Relaxed structures from a DFT study of a neutral As atom on P's site in clean InP(001)-2×4 with mixed dimers

They can include metastable forms and reference structures, such as a clean host or a free molecule. Learned potentials proposed many of the starting structures, and made any amorphous part.

A slab (AsH24In82P81), relaxed in r2SCAN+rVV10 with the first 56 atoms held:
188
Lattice="16.6476 0 0 0 16.6476 0 0 0 27.5" pbc="T T F"
H 0.994 0 6
H 3.168 0 6
H 7.33 0 6
H 9.317 0 6
H 11.492 0 6
H 15.654 0 6
H 3.168 4.162 6
H 5.155 4.162 6
H 7.33 4.162 6
H 11.492 4.162 6
H 13.479 4.162 6
H 15.654 4.162 6
H 0.994 8.324 6
H 3.168 8.324 6
H 7.33 8.324 6
H 9.317 8.324 6
H 11.492 8.324 6
H 15.654 8.324 6
H 3.168 12.486 6
H 5.155 12.486 6
H 7.33 12.486 6
H 11.492 12.486 6
H 13.479 12.486 6
H 15.654 12.486 6
P 2.081 0 6.929
P 6.243 0 6.929
P 10.405 0 6.929
P 14.567 0 6.929
P 2.081 4.162 6.929
P 6.243 4.162 6.929
P 10.405 4.162 6.929
P 14.567 4.162 6.929
P 2.081 8.324 6.929
P 6.243 8.324 6.929
P 10.405 8.324 6.929
P 14.567 8.324 6.929
P 2.081 12.486 6.929
P 6.243 12.486 6.929
P 10.405 12.486 6.929
P 14.567 12.486 6.929
In 2.081 2.081 8.4
In 6.243 2.081 8.4
In 10.405 2.081 8.4
In 14.567 2.081 8.4
In 2.081 6.243 8.4
In 6.243 6.243 8.4
In 10.405 6.243 8.4
In 14.567 6.243 8.4
In 2.081 10.405 8.4
In 6.243 10.405 8.4
In 10.405 10.405 8.4
In 14.567 10.405 8.4
In 2.081 14.567 8.4
In 6.243 14.567 8.4
In 10.405 14.567 8.4
In 14.567 14.567 8.4
P 4.175 2.045 9.876
P 12.514 2.046 9.877
P 0.021 2.106 9.87
P 8.344 2.111 9.87
P 0.02 6.216 9.867
P 8.344 6.214 9.868
P 4.177 6.279 9.877
P 12.512 6.279 9.878
P 0.021 10.428 9.87
P 4.175 10.368 9.876
P 8.344 10.435 9.869
P 12.514 10.369 9.877
P 0.02 14.539 9.867
P 8.344 14.537 9.868
P 4.177 14.602 9.877
P 12.512 14.602 9.878
In 8.369 -0.001 11.312
In 4.184 4.161 11.312
In 12.555 4.162 11.313
In 0.045 8.32 11.319
In 8.369 8.323 11.313
In 4.184 12.484 11.312
In 12.555 12.485 11.313
In 0.045 16.644 11.317
In 4.232 0.001 11.396
In 12.604 0.001 11.395
In 0.095 4.163 11.36
In 8.419 4.164 11.369
In 4.232 8.325 11.396
In 12.604 8.325 11.395
In 0.095 12.485 11.36
In 8.419 12.487 11.369
P 6.32 0.005 12.831
P 10.466 0.006 12.786
P 2.138 4.167 12.847
P 6.284 4.161 12.766
P 10.502 4.161 12.811
P 14.649 4.168 12.804
P 2.11 8.314 12.833
P 6.32 8.33 12.832
P 10.466 8.33 12.787
P 2.138 12.488 12.846
P 6.284 12.482 12.765
P 10.502 12.483 12.811
P 14.649 12.49 12.803
P 2.109 16.639 12.83
P 14.676 8.316 12.875
P 14.677 16.64 12.873
In 2.093 2.08 14.304
In 6.318 2.106 14.27
In 10.461 2.079 14.271
In 14.686 2.107 14.304
In 2.095 6.238 14.333
In 6.289 6.223 14.257
In 14.685 6.214 14.332
In 10.49 6.25 14.258
In 2.095 10.403 14.306
In 6.318 10.43 14.273
In 10.461 10.403 14.274
In 14.684 10.43 14.306
In 6.289 14.545 14.256
In 14.687 14.538 14.329
In 2.093 14.562 14.329
In 10.49 14.572 14.256
P 4.209 2.102 15.707
P 8.39 2.122 15.744
P 12.571 2.101 15.708
P 4.21 6.219 15.741
P 8.39 6.228 15.681
P 12.571 6.22 15.74
P 4.21 10.424 15.712
P 8.39 10.445 15.749
P 12.57 10.423 15.712
P 4.207 14.543 15.736
P 8.39 14.544 15.679
P 12.573 14.544 15.735
P 0.066 2.092 15.87
P 0.066 6.224 15.908
P 0.066 10.415 15.87
P 0.066 14.551 15.905
In 4.192 0.014 17.137
In 12.601 0.014 17.139
In 4.198 8.337 17.145
In 8.388 8.307 17.137
In 12.596 8.337 17.146
In 8.387 16.626 17.126
In 4.238 4.14 17.226
In 12.531 4.141 17.224
In 8.394 4.213 17.228
In 4.24 12.468 17.226
In 8.394 12.534 17.237
In 12.53 12.469 17.224
In 0.064 0.015 17.379
In 0.071 4.139 17.424
In 0.064 8.337 17.378
In 0.071 12.465 17.419
P 10.49 16.578 18.546
P 6.297 8.26 18.57
P 10.487 8.26 18.561
P 6.294 16.577 18.555
P 6.337 4.207 18.719
P 10.442 4.207 18.726
P 6.333 12.532 18.723
P 10.446 12.532 18.73
P 2.205 0.06 18.839
P 14.58 0.058 18.849
P 2.203 8.378 18.84
P 14.582 8.376 18.85
P 2.215 4.098 18.891
P 14.563 4.098 18.881
P 2.213 12.428 18.887
P 14.566 12.427 18.877
In 3.236 6.255 19.829
In 13.544 6.25 19.83
In 3.235 14.584 19.827
In 13.546 14.579 19.828
In 6.484 2.011 20.034
In 10.302 2.007 20.034
In 3.465 2.056 20.019
In 13.318 2.058 20.017
In 3.449 10.383 20.009
In 13.334 10.385 20.007
In 6.451 10.341 20.059
In 10.334 10.337 20.058
In 6.048 6.275 20.309
In 10.732 6.28 20.306
In 6.047 14.603 20.308
In 10.735 14.608 20.306
In 8.389 7.411 21.391
In 8.39 15.769 21.353
P 8.392 1.658 21.702
As 8.392 10.03 21.841

A slab (AsH24In82P81), relaxed in r2SCAN+rVV10 with the first 56 atoms held:
188
Lattice="16.6476 0 0 0 16.6476 0 0 0 27.5" pbc="T T F"
H 0.994 0 6
H 3.168 0 6
H 7.33 0 6
H 9.317 0 6
H 11.492 0 6
H 15.654 0 6
H 3.168 4.162 6
H 5.155 4.162 6
H 7.33 4.162 6
H 11.492 4.162 6
H 13.479 4.162 6
H 15.654 4.162 6
H 0.994 8.324 6
H 3.168 8.324 6
H 7.33 8.324 6
H 9.317 8.324 6
H 11.492 8.324 6
H 15.654 8.324 6
H 3.168 12.486 6
H 5.155 12.486 6
H 7.33 12.486 6
H 11.492 12.486 6
H 13.479 12.486 6
H 15.654 12.486 6
P 2.081 0 6.929
P 6.243 0 6.929
P 10.405 0 6.929
P 14.567 0 6.929
P 2.081 4.162 6.929
P 6.243 4.162 6.929
P 10.405 4.162 6.929
P 14.567 4.162 6.929
P 2.081 8.324 6.929
P 6.243 8.324 6.929
P 10.405 8.324 6.929
P 14.567 8.324 6.929
P 2.081 12.486 6.929
P 6.243 12.486 6.929
P 10.405 12.486 6.929
P 14.567 12.486 6.929
In 2.081 2.081 8.4
In 6.243 2.081 8.4
In 10.405 2.081 8.4
In 14.567 2.081 8.4
In 2.081 6.243 8.4
In 6.243 6.243 8.4
In 10.405 6.243 8.4
In 14.567 6.243 8.4
In 2.081 10.405 8.4
In 6.243 10.405 8.4
In 10.405 10.405 8.4
In 14.567 10.405 8.4
In 2.081 14.567 8.4
In 6.243 14.567 8.4
In 10.405 14.567 8.4
In 14.567 14.567 8.4
P 4.175 2.044 9.876
P 12.514 2.045 9.876
P 0.02 2.103 9.869
P 8.344 2.11 9.87
P 0.02 6.215 9.867
P 8.344 6.214 9.868
P 4.177 6.279 9.877
P 12.513 6.279 9.878
P 0.021 10.429 9.87
P 4.174 10.368 9.876
P 8.344 10.435 9.87
P 12.514 10.37 9.876
P 0.02 14.541 9.866
P 8.344 14.538 9.869
P 4.177 14.603 9.877
P 12.513 14.604 9.878
In 8.368 -0.001 11.314
In 4.184 4.161 11.312
In 12.558 4.16 11.311
In 0.046 8.32 11.319
In 8.37 8.323 11.313
In 4.184 12.485 11.312
In 12.558 12.486 11.311
In 0.046 16.644 11.321
In 4.231 0.001 11.398
In 12.603 0.002 11.397
In 0.093 4.16 11.356
In 8.417 4.164 11.369
In 4.23 8.325 11.397
In 12.606 8.326 11.395
In 0.095 12.487 11.357
In 8.418 12.488 11.369
P 6.319 0.006 12.834
P 10.465 0.008 12.789
P 2.135 4.161 12.842
P 6.283 4.16 12.766
P 10.505 4.156 12.806
P 14.65 4.167 12.803
P 2.109 8.315 12.834
P 6.32 8.33 12.831
P 10.468 8.33 12.786
P 2.137 12.492 12.845
P 6.283 12.482 12.766
P 10.505 12.487 12.806
P 14.651 12.492 12.803
P 2.11 16.638 12.835
P 14.678 8.317 12.876
P 14.676 16.64 12.876
In 10.497 6.244 14.249
In 2.093 2.081 14.309
In 6.315 2.107 14.275
In 10.458 2.082 14.276
In 14.685 2.107 14.306
In 2.088 6.232 14.327
In 6.287 6.224 14.257
In 14.689 6.213 14.332
In 2.092 10.407 14.304
In 6.317 10.428 14.274
In 10.468 10.409 14.267
In 14.692 10.432 14.305
In 6.287 14.544 14.258
In 14.687 14.537 14.333
In 2.094 14.561 14.335
In 10.491 14.573 14.256
P 4.208 2.104 15.714
P 12.57 2.101 15.711
P 4.201 6.209 15.733
P 8.396 6.217 15.667
P 12.575 6.219 15.738
P 4.206 10.428 15.71
P 12.576 10.427 15.707
P 8.396 10.456 15.739
P 4.208 14.537 15.743
P 8.39 14.546 15.676
P 12.572 14.542 15.74
P 8.386 2.127 15.751
P 0.064 2.093 15.873
P 0.067 6.227 15.911
P 0.069 10.414 15.877
P 0.066 14.55 15.909
In 4.187 0.012 17.14
In 12.6 0.013 17.142
In 4.148 8.331 17.125
In 8.437 8.306 17.1
In 12.622 8.34 17.137
In 8.387 16.626 17.125
In 4.235 4.143 17.237
In 12.532 4.143 17.227
In 8.387 4.219 17.239
In 4.235 12.462 17.238
In 8.394 12.539 17.237
In 12.531 12.465 17.228
In 0.063 0.015 17.382
In 0.068 4.141 17.428
In 0.066 8.337 17.391
In 0.074 12.465 17.428
P 10.516 8.263 18.541
P 10.488 16.58 18.546
As 6.301 8.225 18.593
P 6.292 16.577 18.552
P 6.332 4.207 18.739
P 10.441 4.209 18.728
P 6.338 12.549 18.731
P 10.442 12.532 18.734
P 2.202 0.061 18.842
P 14.578 0.058 18.851
P 2.211 4.097 18.896
P 14.559 4.101 18.886
P 2.201 8.386 18.86
P 14.585 8.379 18.86
P 2.215 12.42 18.898
P 14.563 12.422 18.883
In 3.225 6.254 19.846
In 13.534 6.254 19.834
In 3.231 14.583 19.827
In 13.545 14.577 19.827
In 6.486 2.003 20.034
In 10.304 2.008 20.039
In 3.462 2.055 20.035
In 13.318 2.059 20.025
In 10.308 10.33 20.043
In 13.321 10.381 20.024
In 3.468 10.384 20.058
In 6.496 10.384 20.086
In 10.717 6.292 20.295
In 6.041 14.619 20.313
In 10.734 14.612 20.307
In 6.02 6.207 20.417
In 8.371 7.447 21.368
In 8.391 15.773 21.363
P 8.393 1.663 21.703
P 8.413 9.987 21.731

A slab (AsH24In82P81), relaxed in r2SCAN+rVV10 with the first 56 atoms held:
188
Lattice="16.6476 0 0 0 16.6476 0 0 0 27.5" pbc="T T F"
H 0.994 0 6
H 3.168 0 6
H 7.33 0 6
H 9.317 0 6
H 11.492 0 6
H 15.654 0 6
H 3.168 4.162 6
H 5.155 4.162 6
H 7.33 4.162 6
H 11.492 4.162 6
H 13.479 4.162 6
H 15.654 4.162 6
H 0.994 8.324 6
H 3.168 8.324 6
H 7.33 8.324 6
H 9.317 8.324 6
H 11.492 8.324 6
H 15.654 8.324 6
H 3.168 12.486 6
H 5.155 12.486 6
H 7.33 12.486 6
H 11.492 12.486 6
H 13.479 12.486 6
H 15.654 12.486 6
P 2.081 0 6.929
P 6.243 0 6.929
P 10.405 0 6.929
P 14.567 0 6.929
P 2.081 4.162 6.929
P 6.243 4.162 6.929
P 10.405 4.162 6.929
P 14.567 4.162 6.929
P 2.081 8.324 6.929
P 6.243 8.324 6.929
P 10.405 8.324 6.929
P 14.567 8.324 6.929
P 2.081 12.486 6.929
P 6.243 12.486 6.929
P 10.405 12.486 6.929
P 14.567 12.486 6.929
In 2.081 2.081 8.4
In 6.243 2.081 8.4
In 10.405 2.081 8.4
In 14.567 2.081 8.4
In 2.081 6.243 8.4
In 6.243 6.243 8.4
In 10.405 6.243 8.4
In 14.567 6.243 8.4
In 2.081 10.405 8.4
In 6.243 10.405 8.4
In 10.405 10.405 8.4
In 14.567 10.405 8.4
In 2.081 14.567 8.4
In 6.243 14.567 8.4
In 10.405 14.567 8.4
In 14.567 14.567 8.4
P 4.174 2.045 9.876
P 12.514 2.046 9.876
P 0.021 2.105 9.87
P 8.344 2.111 9.869
P 0.02 6.215 9.867
P 8.344 6.214 9.868
P 4.177 6.279 9.877
P 12.512 6.278 9.878
P 0.02 10.43 9.87
P 4.175 10.368 9.876
P 8.344 10.434 9.869
P 12.515 10.37 9.876
P 0.02 14.539 9.867
P 8.344 14.538 9.868
P 4.177 14.603 9.877
P 12.513 14.602 9.878
In 8.368 0 11.313
In 4.182 4.161 11.313
In 12.557 4.161 11.314
In 0.044 8.321 11.317
In 8.368 8.323 11.313
In 4.183 12.485 11.312
In 12.555 12.485 11.314
In 0.045 16.644 11.317
In 4.231 0.002 11.397
In 12.607 0.001 11.394
In 0.095 4.162 11.36
In 8.419 4.164 11.37
In 4.232 8.324 11.397
In 12.607 8.326 11.393
In 0.096 12.486 11.36
In 8.418 12.487 11.37
P 6.319 0.008 12.832
P 10.469 0.004 12.782
P 2.137 4.167 12.849
P 6.283 4.159 12.765
P 10.504 4.159 12.81
P 14.65 4.166 12.805
P 2.108 8.317 12.83
P 6.319 8.328 12.833
P 10.469 8.333 12.782
P 2.139 12.49 12.848
P 6.283 12.483 12.766
P 10.502 12.482 12.811
P 14.65 12.491 12.803
P 2.108 16.638 12.831
P 14.677 8.314 12.876
P 14.678 16.641 12.876
In 10.496 6.253 14.249
In 2.09 2.078 14.305
In 6.315 2.109 14.275
In 10.466 2.076 14.269
In 14.688 2.107 14.308
In 2.088 6.242 14.331
In 6.285 6.219 14.258
In 14.689 6.212 14.334
In 2.095 10.403 14.307
In 6.316 10.429 14.273
In 10.46 10.402 14.275
In 14.687 10.43 14.303
In 6.287 14.547 14.255
In 14.69 14.538 14.33
In 2.095 14.562 14.333
In 10.492 14.573 14.254
P 4.204 2.1 15.71
P 8.394 2.115 15.741
P 12.572 2.1 15.712
P 4.202 6.222 15.738
P 8.395 6.229 15.667
P 12.572 6.213 15.739
P 4.21 10.424 15.713
P 8.388 10.442 15.748
P 12.572 10.42 15.708
P 4.209 14.544 15.741
P 8.39 14.549 15.673
P 12.574 14.542 15.735
P 0.066 2.095 15.877
P 0.066 6.225 15.914
P 0.066 10.416 15.87
P 0.067 14.55 15.908
In 4.191 0.015 17.146
In 12.602 0.011 17.142
In 4.192 8.336 17.148
In 8.382 8.298 17.133
In 12.6 8.332 17.14
In 8.389 16.625 17.132
In 4.2 4.143 17.222
In 12.539 4.139 17.232
In 8.434 4.212 17.209
In 4.237 12.466 17.228
In 8.395 12.538 17.224
In 12.536 12.465 17.219
In 0.068 0.014 17.383
In 0.067 4.141 17.437
In 0.062 8.341 17.382
In 0.077 12.463 17.424
P 10.489 8.259 18.544
P 10.492 16.576 18.548
P 6.292 8.265 18.57
P 6.295 16.566 18.561
P 10.454 4.2 18.74
P 6.34 12.54 18.717
P 10.446 12.533 18.716
P 2.205 0.062 18.846
As 6.344 4.239 18.774
P 2.201 8.392 18.843
P 14.582 0.057 18.851
P 2.206 4.097 18.911
P 14.561 4.1 18.894
P 14.577 8.377 18.853
P 2.218 12.423 18.894
P 14.567 12.42 18.878
In 3.211 6.265 19.844
In 13.534 6.255 19.84
In 3.236 14.584 19.83
In 13.551 14.574 19.826
In 13.32 2.053 20.027
In 10.318 10.339 20.035
In 3.469 10.383 20.036
In 6.496 10.353 20.036
In 13.324 10.383 20.015
In 6.495 1.962 20.085
In 10.308 1.995 20.052
In 3.465 2.051 20.057
In 10.716 6.293 20.299
In 6.05 14.597 20.313
In 10.742 14.599 20.299
In 6.004 6.368 20.401
In 8.396 7.487 21.387
In 8.403 15.742 21.373
P 8.414 1.627 21.738
P 8.407 10.025 21.706

A slab (AsH24In82P81), relaxed in r2SCAN+rVV10 with the first 56 atoms held:
188
Lattice="16.6476 0 0 0 16.6476 0 0 0 27.5" pbc="T T F"
H 0.994 0 6
H 3.168 0 6
H 7.33 0 6
H 9.317 0 6
H 11.492 0 6
H 15.654 0 6
H 3.168 4.162 6
H 5.155 4.162 6
H 7.33 4.162 6
H 11.492 4.162 6
H 13.479 4.162 6
H 15.654 4.162 6
H 0.994 8.324 6
H 3.168 8.324 6
H 7.33 8.324 6
H 9.317 8.324 6
H 11.492 8.324 6
H 15.654 8.324 6
H 3.168 12.486 6
H 5.155 12.486 6
H 7.33 12.486 6
H 11.492 12.486 6
H 13.479 12.486 6
H 15.654 12.486 6
P 2.081 0 6.929
P 6.243 0 6.929
P 10.405 0 6.929
P 14.567 0 6.929
P 2.081 4.162 6.929
P 6.243 4.162 6.929
P 10.405 4.162 6.929
P 14.567 4.162 6.929
P 2.081 8.324 6.929
P 6.243 8.324 6.929
P 10.405 8.324 6.929
P 14.567 8.324 6.929
P 2.081 12.486 6.929
P 6.243 12.486 6.929
P 10.405 12.486 6.929
P 14.567 12.486 6.929
In 2.081 2.081 8.4
In 6.243 2.081 8.4
In 10.405 2.081 8.4
In 14.567 2.081 8.4
In 2.081 6.243 8.4
In 6.243 6.243 8.4
In 10.405 6.243 8.4
In 14.567 6.243 8.4
In 2.081 10.405 8.4
In 6.243 10.405 8.4
In 10.405 10.405 8.4
In 14.567 10.405 8.4
In 2.081 14.567 8.4
In 6.243 14.567 8.4
In 10.405 14.567 8.4
In 14.567 14.567 8.4
P 4.175 2.045 9.876
P 12.514 2.045 9.876
P 0.021 2.105 9.871
P 8.344 2.112 9.87
P 0.02 6.216 9.867
P 8.344 6.214 9.868
P 4.176 6.279 9.877
P 12.512 6.279 9.878
P 0.021 10.428 9.871
P 4.174 10.368 9.876
P 8.344 10.434 9.869
P 12.514 10.369 9.876
P 0.021 14.539 9.867
P 8.344 14.537 9.868
P 4.177 14.603 9.877
P 12.512 14.604 9.877
In 8.371 -0.001 11.311
In 4.183 4.161 11.312
In 12.553 4.161 11.311
In 0.045 8.32 11.32
In 8.367 8.323 11.313
In 4.183 12.484 11.312
In 12.553 12.486 11.31
In 0.048 16.644 11.319
In 4.233 0.001 11.396
In 12.607 0.001 11.395
In 0.096 4.163 11.36
In 8.416 4.165 11.369
In 4.231 8.325 11.397
In 12.603 8.325 11.395
In 0.096 12.485 11.36
In 8.417 12.487 11.369
P 6.322 0.006 12.83
P 10.468 0.006 12.784
P 2.139 4.168 12.849
P 6.283 4.163 12.767
P 10.501 4.16 12.81
P 14.648 4.163 12.799
P 2.109 8.314 12.834
P 6.319 8.33 12.833
P 10.465 8.33 12.786
P 2.139 12.488 12.848
P 6.283 12.481 12.766
P 10.501 12.483 12.809
P 14.647 12.494 12.799
P 2.111 16.638 12.834
P 14.675 8.316 12.875
P 14.679 16.639 12.877
In 2.097 2.081 14.306
In 6.321 2.107 14.269
In 10.465 2.079 14.27
In 14.689 2.107 14.305
In 2.098 6.24 14.337
In 6.282 6.224 14.262
In 10.486 6.249 14.255
In 14.68 6.208 14.325
In 2.097 10.402 14.309
In 6.313 10.428 14.277
In 10.457 10.403 14.272
In 14.679 10.435 14.298
In 6.291 14.545 14.253
In 14.69 14.536 14.332
In 2.097 14.56 14.333
In 10.495 14.573 14.253
P 4.215 2.105 15.708
P 8.394 2.122 15.744
P 12.573 2.101 15.709
P 8.387 6.227 15.68
P 12.568 6.216 15.735
P 4.209 10.419 15.721
P 8.387 10.444 15.749
P 12.566 10.425 15.708
P 4.213 14.541 15.738
P 8.394 14.548 15.673
P 12.575 14.542 15.737
P 4.207 6.227 15.753
P 0.069 2.093 15.871
P 0.06 6.216 15.9
P 0.06 10.423 15.862
P 0.07 14.547 15.91
In 4.198 0.015 17.135
In 12.604 0.013 17.14
In 8.379 8.304 17.137
In 12.581 8.336 17.136
In 8.392 16.627 17.125
In 4.247 4.143 17.23
In 12.532 4.142 17.226
In 8.399 4.212 17.229
In 4.186 8.341 17.173
In 4.246 12.466 17.229
In 8.4 12.539 17.227
In 12.532 12.466 17.225
In 0.01 8.336 17.349
In 0.066 0.014 17.379
In 0.075 4.138 17.43
In 0.074 12.462 17.429
P 10.493 16.577 18.547
P 6.294 8.256 18.58
P 10.481 8.252 18.553
P 6.299 16.578 18.554
P 6.347 4.208 18.724
P 10.445 4.21 18.732
P 6.347 12.536 18.724
P 10.445 12.533 18.731
P 2.209 0.063 18.835
P 14.583 0.057 18.849
P 14.555 8.381 18.842
P 2.224 4.079 18.893
P 14.565 4.097 18.882
As 2.146 8.401 18.941
P 2.225 12.44 18.894
P 14.565 12.422 18.882
In 13.545 6.249 19.827
In 3.242 14.595 19.823
In 13.55 14.578 19.828
In 3.256 6.205 19.876
In 3.475 2.046 20.019
In 6.489 2.01 20.037
In 10.305 2.006 20.035
In 13.321 2.057 20.018
In 6.514 10.345 20.047
In 10.315 10.331 20.041
In 13.318 10.387 20.015
In 3.505 10.455 20.078
In 6.068 6.27 20.326
In 10.74 6.283 20.315
In 6.051 14.607 20.311
In 10.739 14.609 20.309
In 8.405 7.449 21.364
In 8.395 15.77 21.355
P 8.397 1.658 21.705
P 8.414 9.986 21.718

A slab (AsH24In82P81), relaxed in r2SCAN+rVV10 with the first 56 atoms held:
188
Lattice="16.6476 0 0 0 16.6476 0 0 0 27.5" pbc="T T F"
H 0.994 0 6
H 3.168 0 6
H 7.33 0 6
H 9.317 0 6
H 11.492 0 6
H 15.654 0 6
H 3.168 4.162 6
H 5.155 4.162 6
H 7.33 4.162 6
H 11.492 4.162 6
H 13.479 4.162 6
H 15.654 4.162 6
H 0.994 8.324 6
H 3.168 8.324 6
H 7.33 8.324 6
H 9.317 8.324 6
H 11.492 8.324 6
H 15.654 8.324 6
H 3.168 12.486 6
H 5.155 12.486 6
H 7.33 12.486 6
H 11.492 12.486 6
H 13.479 12.486 6
H 15.654 12.486 6
P 2.081 0 6.929
P 6.243 0 6.929
P 10.405 0 6.929
P 14.567 0 6.929
P 2.081 4.162 6.929
P 6.243 4.162 6.929
P 10.405 4.162 6.929
P 14.567 4.162 6.929
P 2.081 8.324 6.929
P 6.243 8.324 6.929
P 10.405 8.324 6.929
P 14.567 8.324 6.929
P 2.081 12.486 6.929
P 6.243 12.486 6.929
P 10.405 12.486 6.929
P 14.567 12.486 6.929
In 2.081 2.081 8.4
In 6.243 2.081 8.4
In 10.405 2.081 8.4
In 14.567 2.081 8.4
In 2.081 6.243 8.4
In 6.243 6.243 8.4
In 10.405 6.243 8.4
In 14.567 6.243 8.4
In 2.081 10.405 8.4
In 6.243 10.405 8.4
In 10.405 10.405 8.4
In 14.567 10.405 8.4
In 2.081 14.567 8.4
In 6.243 14.567 8.4
In 10.405 14.567 8.4
In 14.567 14.567 8.4
P 4.174 2.045 9.875
P 12.514 2.046 9.876
P 0.021 2.105 9.87
P 8.344 2.111 9.869
P 0.021 6.215 9.867
P 8.344 6.213 9.868
P 4.176 6.279 9.877
P 12.512 6.279 9.877
P 0.021 10.428 9.871
P 4.174 10.368 9.876
P 8.344 10.433 9.869
P 12.514 10.37 9.876
P 0.021 14.54 9.867
P 8.344 14.539 9.868
P 4.177 14.604 9.877
P 12.512 14.602 9.877
In 8.367 0 11.313
In 4.183 4.161 11.313
In 12.554 4.162 11.313
In 0.047 8.319 11.32
In 8.367 8.322 11.314
In 4.184 12.485 11.311
In 12.559 12.485 11.313
In 0.047 16.645 11.32
In 4.232 0.002 11.397
In 12.602 0.001 11.393
In 0.095 4.162 11.36
In 8.416 4.164 11.37
In 4.231 8.324 11.397
In 12.602 8.326 11.393
In 0.097 12.486 11.359
In 8.42 12.487 11.367
P 6.319 0.009 12.833
P 10.465 0.008 12.785
P 2.138 4.166 12.848
P 6.282 4.159 12.767
P 10.502 4.159 12.809
P 14.648 4.167 12.802
P 2.111 8.312 12.836
P 6.319 8.326 12.834
P 10.465 8.33 12.785
P 2.14 12.49 12.847
P 6.286 12.483 12.762
P 10.505 12.483 12.808
P 14.652 12.491 12.804
P 2.111 16.641 12.835
P 14.675 8.319 12.872
P 14.674 16.637 12.871
In 2.098 2.083 14.31
In 6.313 2.109 14.279
In 10.458 2.08 14.273
In 14.679 2.103 14.299
In 2.097 6.235 14.338
In 6.283 6.219 14.262
In 10.487 6.248 14.255
In 14.681 6.217 14.326
In 2.098 10.404 14.306
In 6.321 10.43 14.27
In 10.465 10.404 14.271
In 14.689 10.431 14.305
In 6.291 14.545 14.252
In 14.692 14.538 14.332
In 2.097 14.563 14.333
In 10.495 14.573 14.252
P 4.208 2.11 15.723
P 8.388 2.126 15.749
P 12.567 2.101 15.709
P 8.387 6.22 15.678
P 12.568 6.218 15.736
P 4.214 10.425 15.708
P 8.393 10.447 15.743
P 12.574 10.424 15.709
P 4.214 14.541 15.738
P 8.394 14.547 15.67
P 12.576 14.542 15.736
P 4.207 6.208 15.754
P 0.059 2.086 15.863
P 0.06 6.234 15.902
P 0.07 10.415 15.871
P 0.07 14.552 15.91
In 4.199 0.012 17.14
In 12.603 0.012 17.139
In 4.199 8.337 17.141
In 8.393 8.303 17.124
In 12.602 8.335 17.139
In 8.394 16.625 17.122
In 12.51 4.143 17.226
In 8.386 4.214 17.24
In 4.245 12.464 17.226
In 8.398 12.538 17.226
In 12.536 12.466 17.224
In 4.233 4.14 17.265
In 0.068 0.017 17.385
In 0.016 4.141 17.398
In 0.068 8.34 17.386
In 0.076 12.464 17.423
P 10.492 8.256 18.546
P 10.493 16.579 18.545
P 6.304 8.26 18.555
P 6.304 16.58 18.554
P 6.34 4.21 18.746
P 10.432 4.211 18.739
P 6.345 12.536 18.72
P 10.446 12.534 18.724
P 2.214 0.043 18.844
P 2.214 8.406 18.842
P 14.582 0.057 18.851
P 14.537 4.097 18.877
P 14.582 8.381 18.851
P 2.221 12.419 18.888
P 14.569 12.42 18.88
As 2.158 4.081 18.996
In 13.54 6.257 19.83
In 3.246 14.569 19.825
In 13.551 14.574 19.827
In 3.257 6.313 19.873
In 6.509 2.005 20.048
In 10.316 2.004 20.044
In 13.318 2.051 20.023
In 6.491 10.34 20.038
In 10.313 10.334 20.036
In 3.475 10.391 20.03
In 13.324 10.382 20.022
In 3.503 1.98 20.083
In 6.068 6.295 20.32
In 10.734 6.29 20.312
In 6.056 14.606 20.307
In 10.741 14.608 20.302
In 8.404 7.466 21.369
In 8.401 15.764 21.363
P 8.411 1.652 21.714
P 8.402 10.002 21.704
